Relaxed structures from a DFT study of these cases:
- Al in place of one Ru atom in the top plane of the Al/Ru-terminated RuAl(110) surface
- Al in place of one Ru atom 2.1 Å below the Al/Ru-terminated RuAl(110) surface
- Al in place of one Ru atom 4.2 Å below the Al/Ru-terminated RuAl(110) surface

They can include metastable forms, forms that only their symmetry keeps from distorting, and reference structures, such as a clean host or a free molecule. Many lattices were held, and may come from another functional. Learned potentials proposed many of the starting structures, and made any amorphous part.

A slab (36 Al and 36 Ru atoms), relaxed in rev-vdW-DF2 with the first 24 atoms held:
72
Lattice="8.9748 0 0 -2.9916 8.4615 0 0 0 24.1" pbc="T T F"
Ru 4.487 0 5.5
Al 1.994 0.705 5.5
Ru -0.499 1.41 5.5
Al 5.983 2.115 5.5
Ru 3.49 2.821 5.5
Al 0.997 3.526 5.5
Ru -1.496 4.231 5.5
Al 4.986 4.936 5.5
Ru 2.493 5.641 5.5
Al 0 6.346 5.5
Ru -2.493 7.051 5.5
Al 3.989 7.756 5.5
Al 0 0 7.615
Ru 6.482 0.705 7.615
Al 3.989 1.41 7.615
Ru 1.496 2.115 7.615
Al -0.997 2.821 7.615
Ru 5.485 3.526 7.615
Al 2.992 4.231 7.615
Ru 0.499 4.936 7.615
Al -1.994 5.641 7.615
Ru 4.487 6.346 7.615
Al 1.994 7.051 7.615
Ru -0.499 7.756 7.615
Ru 4.487 0 9.723
Al 1.994 0.705 9.713
Ru -0.499 1.411 9.723
Al 5.983 2.116 9.713
Ru 3.49 2.821 9.723
Al 0.997 3.526 9.713
Ru -1.496 4.231 9.723
Al 4.985 4.936 9.713
Ru 2.492 5.641 9.723
Al -0.001 6.346 9.713
Ru -2.494 7.052 9.723
Al 3.988 7.757 9.713
Al 8.972 0 11.841
Ru 6.479 0.706 11.833
Al 3.986 1.411 11.841
Ru 1.493 2.116 11.833
Al 7.975 2.821 11.841
Ru 5.482 3.526 11.833
Al 2.989 4.231 11.841
Ru 0.496 4.937 11.833
Al 6.978 5.641 11.841
Ru 4.485 6.347 11.833
Al 1.992 7.052 11.841
Ru -0.501 7.757 11.834
Ru 4.485 0 13.943
Al 1.992 0.705 13.938
Ru 8.474 1.41 13.943
Al 5.981 2.116 13.938
Ru 3.488 2.821 13.943
Al 0.995 3.526 13.938
Ru 7.477 4.231 13.943
Al 4.984 4.936 13.937
Ru 2.491 5.641 13.943
Al -0.002 6.346 13.938
Ru 6.48 7.051 13.943
Al 3.986 7.756 13.938
Ru 6.479 0.705 16.038
Ru 1.493 2.115 16.038
Ru 5.482 3.526 16.038
Ru 0.496 4.935 16.038
Ru 4.485 6.346 16.038
Ru -0.501 7.756 16.038
Al 8.972 0 16.054
Al 3.986 1.411 16.054
Al 7.975 2.82 16.054
Al 2.989 4.23 16.054
Al 6.978 5.641 16.054
Al 1.992 7.051 16.054

A slab (37 Al and 35 Ru atoms), relaxed in rev-vdW-DF2 with the first 24 atoms held:
72
Lattice="8.9748 0 0 -2.9916 8.4615 0 0 0 24.1" pbc="T T F"
Ru 4.487 0 5.5
Al 1.994 0.705 5.5
Ru -0.499 1.41 5.5
Al 5.983 2.115 5.5
Ru 3.49 2.821 5.5
Al 0.997 3.526 5.5
Ru -1.496 4.231 5.5
Al 4.986 4.936 5.5
Ru 2.493 5.641 5.5
Al 0 6.346 5.5
Ru -2.493 7.051 5.5
Al 3.989 7.756 5.5
Al 0 0 7.615
Ru 6.482 0.705 7.615
Al 3.989 1.41 7.615
Ru 1.496 2.115 7.615
Al -0.997 2.821 7.615
Ru 5.485 3.526 7.615
Al 2.992 4.231 7.615
Ru 0.499 4.936 7.615
Al -1.994 5.641 7.615
Ru 4.487 6.346 7.615
Al 1.994 7.051 7.615
Ru -0.499 7.756 7.615
Al 1.994 0.705 9.695
Ru -0.499 1.414 9.724
Al 5.982 2.117 9.71
Ru 3.491 2.823 9.723
Al 0.998 3.529 9.719
Ru 7.478 4.228 9.723
Al 4.986 4.936 9.705
Ru 2.493 5.643 9.723
Al -0.002 6.343 9.719
Ru 6.48 7.049 9.723
Al 3.99 7.755 9.71
Ru 1.496 8.458 9.724
Ru 6.481 0.705 11.814
Al 3.999 1.42 11.844
Ru 1.501 2.087 11.823
Al -0.999 2.826 11.847
Ru 5.481 3.538 11.818
Al 2.984 4.227 11.849
Ru 0.498 4.936 11.843
Al -1.988 5.645 11.849
Ru 4.49 6.334 11.818
Al 1.996 7.046 11.847
Ru -0.504 7.785 11.823
Al 5.972 8.452 11.844
Ru 4.486 0 13.936
Ru -0.499 1.41 13.935
Al 5.983 2.117 13.908
Ru 3.493 2.824 13.947
Al 1.016 3.476 13.873
Al 4.985 4.936 13.949
Al -0.021 6.396 13.873
Ru 6.478 7.049 13.946
Al 3.987 7.755 13.908
Al 1.994 0.706 14.005
Ru -1.457 4.247 14.002
Ru 2.453 5.626 14.002
Ru 6.48 0.705 16.019
Ru 5.501 3.455 16.033
Ru 4.47 6.417 16.033
Al 0.059 0.043 16.064
Al 3.927 1.368 16.065
Ru 1.457 2.284 16.081
Al 7.932 2.73 16.051
Al 3.135 4.235 16.076
Al 6.835 5.638 16.075
Al 2.038 7.141 16.052
Ru -0.463 7.588 16.081
Al 0.498 4.936 16.158

A slab (37 Al and 35 Ru atoms), relaxed in rev-vdW-DF2 with the first 24 atoms held:
72
Lattice="8.9748 0 0 -2.9916 8.4615 0 0 0 24.1" pbc="T T F"
Ru 4.487 0 5.5
Al 1.994 0.705 5.5
Ru -0.499 1.41 5.5
Al 5.983 2.115 5.5
Ru 3.49 2.821 5.5
Al 0.997 3.526 5.5
Ru -1.496 4.231 5.5
Al 4.986 4.936 5.5
Ru 2.493 5.641 5.5
Al 0 6.346 5.5
Ru -2.493 7.051 5.5
Al 3.989 7.756 5.5
Al 0 0 7.615
Ru 6.482 0.705 7.615
Al 3.989 1.41 7.615
Ru 1.496 2.115 7.615
Al -0.997 2.821 7.615
Ru 5.485 3.526 7.615
Al 2.992 4.231 7.615
Ru 0.499 4.936 7.615
Al -1.994 5.641 7.615
Ru 4.487 6.346 7.615
Al 1.994 7.051 7.615
Ru -0.499 7.756 7.615
Ru 4.482 0.021 9.711
Al 1.985 0.699 9.714
Ru -0.499 1.41 9.721
Al 5.993 2.121 9.714
Ru 3.496 2.799 9.71
Al 0.999 3.529 9.714
Ru -1.492 4.234 9.721
Al 4.984 4.935 9.713
Ru 2.493 5.641 9.72
Al 0.002 6.347 9.714
Ru 6.478 7.048 9.721
Al 3.987 7.753 9.714
Al 8.974 0 11.84
Ru 6.482 0.703 11.828
Ru 1.497 2.118 11.828
Al -0.995 2.82 11.84
Ru 5.482 3.528 11.827
Al 3.006 4.192 11.772
Al -1.994 5.641 11.843
Al 1.981 7.09 11.772
Ru -0.495 7.754 11.827
Al 3.989 1.41 11.889
Ru 0.533 4.948 11.865
Ru 4.454 6.334 11.864
Al 2.017 0.701 13.918
Al 5.961 2.119 13.918
Al 0.964 3.436 13.937
Al 5.102 4.89 13.934
Al -0.115 6.392 13.934
Al 4.023 7.846 13.937
Ru -0.498 1.41 13.962
Ru 3.454 2.93 13.963
Ru -1.45 4.229 13.952
Ru 6.437 7.053 13.952
Ru 1.533 8.352 13.963
Al 2.493 5.641 14.126
Ru 0.73 5.037 15.916
Ru 4.257 6.245 15.915
Ru 6.498 0.815 16.045
Al 3.989 1.41 16.02
Ru 1.481 2.006 16.045
Al -0.89 2.925 16.088
Ru 5.543 3.487 16.059
Al -1.994 5.641 16.057
Ru -0.556 7.795 16.058
Al 5.877 8.358 16.088
Al 3.043 4.008 16.336
Al 1.944 7.274 16.335

A slab (37 Al and 35 Ru atoms), relaxed in rev-vdW-DF2 with the first 24 atoms held:
72
Lattice="8.9748 0 0 -2.9916 8.4615 0 0 0 24.1" pbc="T T F"
Ru 4.487 0 5.5
Al 1.994 0.705 5.5
Ru -0.499 1.41 5.5
Al 5.983 2.115 5.5
Ru 3.49 2.821 5.5
Al 0.997 3.526 5.5
Ru -1.496 4.231 5.5
Al 4.986 4.936 5.5
Ru 2.493 5.641 5.5
Al 0 6.346 5.5
Ru -2.493 7.051 5.5
Al 3.989 7.756 5.5
Al 0 0 7.615
Ru 6.482 0.705 7.615
Al 3.989 1.41 7.615
Ru 1.496 2.115 7.615
Al -0.997 2.821 7.615
Ru 5.485 3.526 7.615
Al 2.992 4.231 7.615
Ru 0.499 4.936 7.615
Al -1.994 5.641 7.615
Ru 4.487 6.346 7.615
Al 1.994 7.051 7.615
Ru -0.499 7.756 7.615
Al 5.966 2.164 9.643
Al 4.006 7.708 9.643
Al 1.994 0.705 9.718
Ru 3.492 2.824 9.722
Al 0.993 3.523 9.711
Ru 7.476 4.233 9.725
Al 4.986 4.936 9.745
Ru 2.495 5.639 9.725
Al 0.005 6.349 9.711
Ru 6.48 7.048 9.722
Ru 4.536 0.018 9.777
Ru 8.428 1.392 9.777
Al 3.866 1.451 11.841
Ru 1.461 2.129 11.836
Al -0.955 2.916 11.846
Al 3.008 4.234 11.848
Ru 0.498 4.936 11.848
Al 6.963 5.637 11.847
Al 1.951 6.956 11.846
Ru -0.464 7.742 11.836
Al -2.869 8.421 11.841
Al 6.481 0.705 11.912
Ru 5.513 3.436 11.853
Ru 4.459 6.435 11.853
Ru 4.58 0.038 13.867
Al 1.994 0.705 13.941
Ru 8.383 1.373 13.867
Ru 3.483 2.823 13.957
Al 0.982 3.5 13.957
Ru -1.492 4.243 13.959
Al 4.986 4.936 13.954
Ru 2.489 5.628 13.959
Al 0.015 6.371 13.957
Ru -2.486 7.048 13.956
Al 5.954 2.211 14.084
Al 4.018 7.661 14.084
Ru 1.497 2.101 16.046
Ru 0.498 4.936 16.044
Ru -0.5 7.77 16.046
Ru 6.481 0.705 16.071
Al 3.997 1.411 16.054
Al -0.989 2.808 16.052
Ru 5.484 3.568 16.112
Al 2.972 4.211 16.078
Al -1.975 5.661 16.077
Ru 4.488 6.303 16.112
Al 1.986 7.063 16.052
Al 5.975 8.46 16.054
